Relaxed structures from a DFT study of these cases:
- MoO2Cl2 adsorbed on a full inhibitor layer of CF3COOH (bound by CF3COOH + OH* → C2O2F3* + H2O; 3.6 per nm²) on amorphous Al2O3 with 7.2 OH per nm²
- the reaction [C2F3O2]* + MoO2Cl2 → Cl* + [C2F3O2]MoO2Cl* at a full inhibitor layer of CF3COOH (bound by CF3COOH + OH* → C2O2F3* + H2O; 3.6 per nm²) on amorphous Al2O3 with 7.2 OH per nm²
- the reaction O-H* + MoO2Cl2 → O-MoO2Cl* + HCl at a full inhibitor layer of CF3COOH (bound by CF3COOH + OH* → C2O2F3* + H2O; 3.6 per nm²) on amorphous Al2O3 with 7.2 OH per nm²
- MoO2Cl2 adsorbed on a full inhibitor layer of CF3COOH (bound by CF3COOH + OH* → C2O2F3* + H2O; 3.6 per nm²), less one molecule per cell, on amorphous Al2O3 with 7.2 OH per nm²
- the reaction O-H* + MoO2Cl2 → O-MoO2Cl* + HCl at a full inhibitor layer of CF3COOH (bound by CF3COOH + OH* → C2O2F3* + H2O; 3.6 per nm²), less one molecule per cell, on amorphous Al2O3 with 7.2 OH per nm²
- the reaction [C2F3O2]* + MoO2Cl2 → Cl* + [C2F3O2]MoO2Cl* at a full inhibitor layer of CF3COOH (bound by CF3COOH + OH* → C2O2F3* + H2O; 3.6 per nm²), less one molecule per cell, on amorphous Al2O3 with 7.2 OH per nm²

They can include metastable forms and reference structures, such as a clean host or a free molecule. Learned potentials proposed many of the starting structures, and made any amorphous part.

A slab (Al36C6Cl2F9H11MoO66), relaxed in r2SCAN+rVV10 with the first 52 atoms held:
131
Lattice="10.3634 0 0 -0.0736 10.699 0 0 0 27.5" pbc="T T F"
H 0.559 4.656 6
H 9.607 0.713 6.199
H 5.632 10.403 6.731
O 0.467 5.129 6.829
O 9.748 10.666 6.761
H 9.216 6.821 7.071
O 5.081 10.394 7.52
H 5.85 3.325 7.611
H 1.074 0.032 7.696
O 8.667 6.339 7.703
O 9.895 2.857 7.856
O 7.309 9.059 7.923
O 7.394 1.112 8.008
O 5.21 2.731 8.013
O 2.407 3.369 8.13
Al 9.449 4.684 8.081
Al 1.776 5.05 8.104
O 2.843 6.349 8.106
Al 8.641 10.293 8.097
O 1.708 0.529 8.281
Al 1.059 2.227 8.485
Al 5.694 1.061 8.626
O 7.882 4.029 8.639
O 9.609 8.793 8.656
Al 8.473 2.212 8.85
Al 5.698 9.097 8.78
Al 8.071 7.672 8.858
O 3.776 9.044 9.201
Al 3.864 3.176 9.336
O 0.419 4.942 9.326
O 9.387 0.712 9.424
Al 3.141 7.388 9.432
O 4.031 1.361 9.509
O 6.329 7.542 9.528
Al 2.936 10.63 9.5
O 5.972 10.427 9.972
Al 6.879 4.149 10.114
O 0.801 2.328 10.245
O 5.134 4.168 10.174
Al 10.305 8.272 10.16
O 1.593 7.613 10.329
O 9.011 7.104 10.36
O 7.605 2.534 10.503
O 2.728 4.054 10.619
Al 0.226 0.58 10.739
O 4.096 6.629 10.674
Al 0.954 4.024 10.781
O 1.936 10.629 10.955
O 7.274 5.504 11.122
Al 5.875 6.843 11.183
O 9.971 9.604 11.252
Al 4.009 4.947 11.604
Al 5.905 10.146 11.648
Al 8.883 5.934 11.692
O 10.055 4.565 11.939
Al 8.043 1.821 12.095
Al 1.982 7.289 12.082
O 9.763 1.298 12.234
O 6.4 8.442 12.157
O 6.939 0.551 12.544
O 4.414 10.524 12.538
O 2.471 5.665 12.555
O 5.233 5.972 12.613
O 0.249 7.465 12.688
Al 2.563 10.403 12.699
O 4.501 3.593 12.81
Al 10.103 9.168 12.907
O 2.729 8.544 13.063
O 7.643 3.16 13.151
O 2.313 1.437 13.253
O 8.638 5.996 13.501
O 0.869 10.243 13.603
Al 0.401 1.232 13.781
Al 3.534 2.511 13.8
Al 6.033 3.323 13.786
Al 9.678 4.342 13.779
Al 7.04 8.491 13.829
Al 5.355 0.168 14.122
O 8.817 8.805 14.085
O 0.203 2.899 14.322
Al 2.289 5.387 14.289
Al 5.151 6.129 14.317
O 5.102 1.881 14.476
O 0.585 5.479 14.509
Al 10.047 7.001 14.467
H 1.604 3.346 14.719
O 2.576 3.697 14.75
O 6.676 9.955 14.75
O 6.509 7.133 14.769
O 6.059 4.71 14.906
O 3.514 6.563 14.856
Al 2.866 8.337 14.949
O 9.17 0.964 14.997
O 3.868 9.936 14.955
Al 7.653 5.637 15.082
O 1.047 8.001 15.191
O 8.67 4.18 15.323
Al 8.433 10.098 15.514
Al 9.294 2.59 15.786
O 8.873 6.778 15.855
H 0.653 8.564 15.907
H 3.87 10.221 15.941
O 1.572 1.133 16.041
H 0.263 10.414 16.381
O 9.965 9.712 16.531
C 1.394 2.072 16.832
H 9.169 6.796 16.782
O 3.024 8.282 16.807
O 0.324 2.74 16.977
F 3.74 2.3 17.126
O 8.006 2.369 17.148
Cl 7.377 9.363 17.426
O 3.957 10.216 17.46
C 2.57 2.541 17.727
C 3.537 9.081 17.666
F 2.49 3.855 17.961
C 8.188 1.672 18.176
O 9.148 0.888 18.324
Cl 9.904 7.297 18.664
Mo 9.626 9.596 18.792
F 2.541 1.899 18.893
O 0.858 10.09 18.999
F 6.279 2.784 19.058
F 4.788 7.68 19.061
C 3.695 8.472 19.076
C 7.19 1.86 19.347
F 2.649 7.719 19.417
F 6.572 0.714 19.622
F 3.871 9.41 19.996
O 8.916 9.683 20.306
F 7.877 2.25 20.425

A slab (Al36C6Cl2F9H11MoO66), relaxed in r2SCAN+rVV10 with the first 52 atoms held:
131
Lattice="10.3634 0 0 -0.0736 10.699 0 0 0 27.5" pbc="T T F"
H 0.559 4.656 6
H 9.607 0.713 6.199
H 5.632 10.403 6.731
O 0.467 5.129 6.829
O 9.748 10.666 6.761
H 9.216 6.821 7.071
O 5.081 10.394 7.52
H 5.85 3.325 7.611
H 1.074 0.032 7.696
O 8.667 6.339 7.703
O 9.895 2.857 7.856
O 7.309 9.059 7.923
O 7.394 1.112 8.008
O 5.21 2.731 8.013
O 2.407 3.369 8.13
Al 9.449 4.684 8.081
Al 1.776 5.05 8.104
O 2.843 6.349 8.106
Al 8.641 10.293 8.097
O 1.708 0.529 8.281
Al 1.059 2.227 8.485
Al 5.694 1.061 8.626
O 7.882 4.029 8.639
O 9.609 8.793 8.656
Al 8.473 2.212 8.85
Al 5.698 9.097 8.78
Al 8.071 7.672 8.858
O 3.776 9.044 9.201
Al 3.864 3.176 9.336
O 0.419 4.942 9.326
O 9.387 0.712 9.424
Al 3.141 7.388 9.432
O 4.031 1.361 9.509
O 6.329 7.542 9.528
Al 2.936 10.63 9.5
O 5.972 10.427 9.972
Al 6.879 4.149 10.114
O 0.801 2.328 10.245
O 5.134 4.168 10.174
Al 10.305 8.272 10.16
O 1.593 7.613 10.329
O 9.011 7.104 10.36
O 7.605 2.534 10.503
O 2.728 4.054 10.619
Al 0.226 0.58 10.739
O 4.096 6.629 10.674
Al 0.954 4.024 10.781
O 1.936 10.629 10.955
O 7.274 5.504 11.122
Al 5.875 6.843 11.183
O 9.971 9.604 11.252
Al 4.009 4.947 11.604
Al 5.902 10.142 11.646
Al 8.882 5.933 11.693
O 10.057 4.569 11.94
Al 8.039 1.821 12.099
Al 1.983 7.291 12.082
O 9.758 1.296 12.232
O 6.403 8.443 12.16
O 4.413 10.526 12.53
O 6.925 0.552 12.556
O 2.471 5.666 12.555
O 5.235 5.974 12.614
O 0.252 7.47 12.691
Al 2.566 10.406 12.701
O 4.5 3.597 12.81
Al 10.105 9.172 12.908
O 2.732 8.544 13.061
O 2.314 1.443 13.248
O 7.636 3.159 13.152
O 8.638 5.999 13.501
O 0.875 10.246 13.599
Al 0.401 1.234 13.779
Al 3.535 2.512 13.801
Al 6.031 3.329 13.788
Al 9.687 4.352 13.785
Al 7.046 8.492 13.833
Al 5.376 0.178 14.107
O 8.823 8.807 14.089
O 0.205 2.903 14.318
Al 2.29 5.393 14.29
Al 5.153 6.132 14.318
O 5.104 1.885 14.474
O 0.585 5.488 14.512
Al 10.044 7.012 14.469
H 1.61 3.351 14.721
O 2.579 3.703 14.749
O 6.51 7.136 14.772
O 6.683 9.955 14.759
O 6.059 4.714 14.909
O 3.518 6.567 14.854
Al 2.874 8.343 14.944
O 3.874 9.945 14.94
O 9.177 0.964 14.979
Al 7.654 5.638 15.085
O 1.052 8.007 15.193
O 8.672 4.181 15.326
Al 8.43 10.109 15.521
Al 9.298 2.587 15.778
O 8.87 6.786 15.856
H 0.679 8.543 15.932
H 3.865 10.238 15.92
O 1.572 1.126 16.027
H 0.263 10.421 16.376
O 9.952 9.736 16.547
C 1.398 2.065 16.82
H 9.166 6.817 16.784
O 3.037 8.285 16.798
O 0.329 2.731 16.971
F 3.744 2.319 17.072
O 8.017 2.317 17.122
Cl 7.372 9.433 17.469
O 3.948 10.229 17.452
C 2.584 2.54 17.701
C 3.558 9.084 17.653
F 2.492 3.851 17.947
C 8.186 1.665 18.183
O 9.167 0.931 18.416
Cl 9.936 7.314 18.632
F 5.907 1.475 18.761
Mo 9.653 9.617 18.804
F 2.592 1.889 18.861
F 4.809 7.6 18.966
C 3.766 8.454 19.048
O 0.886 10.11 19
C 7.08 1.873 19.249
F 2.7 7.757 19.448
F 7.001 3.18 19.539
F 4.049 9.372 19.961
O 8.97 9.63 20.331
F 7.345 1.202 20.359
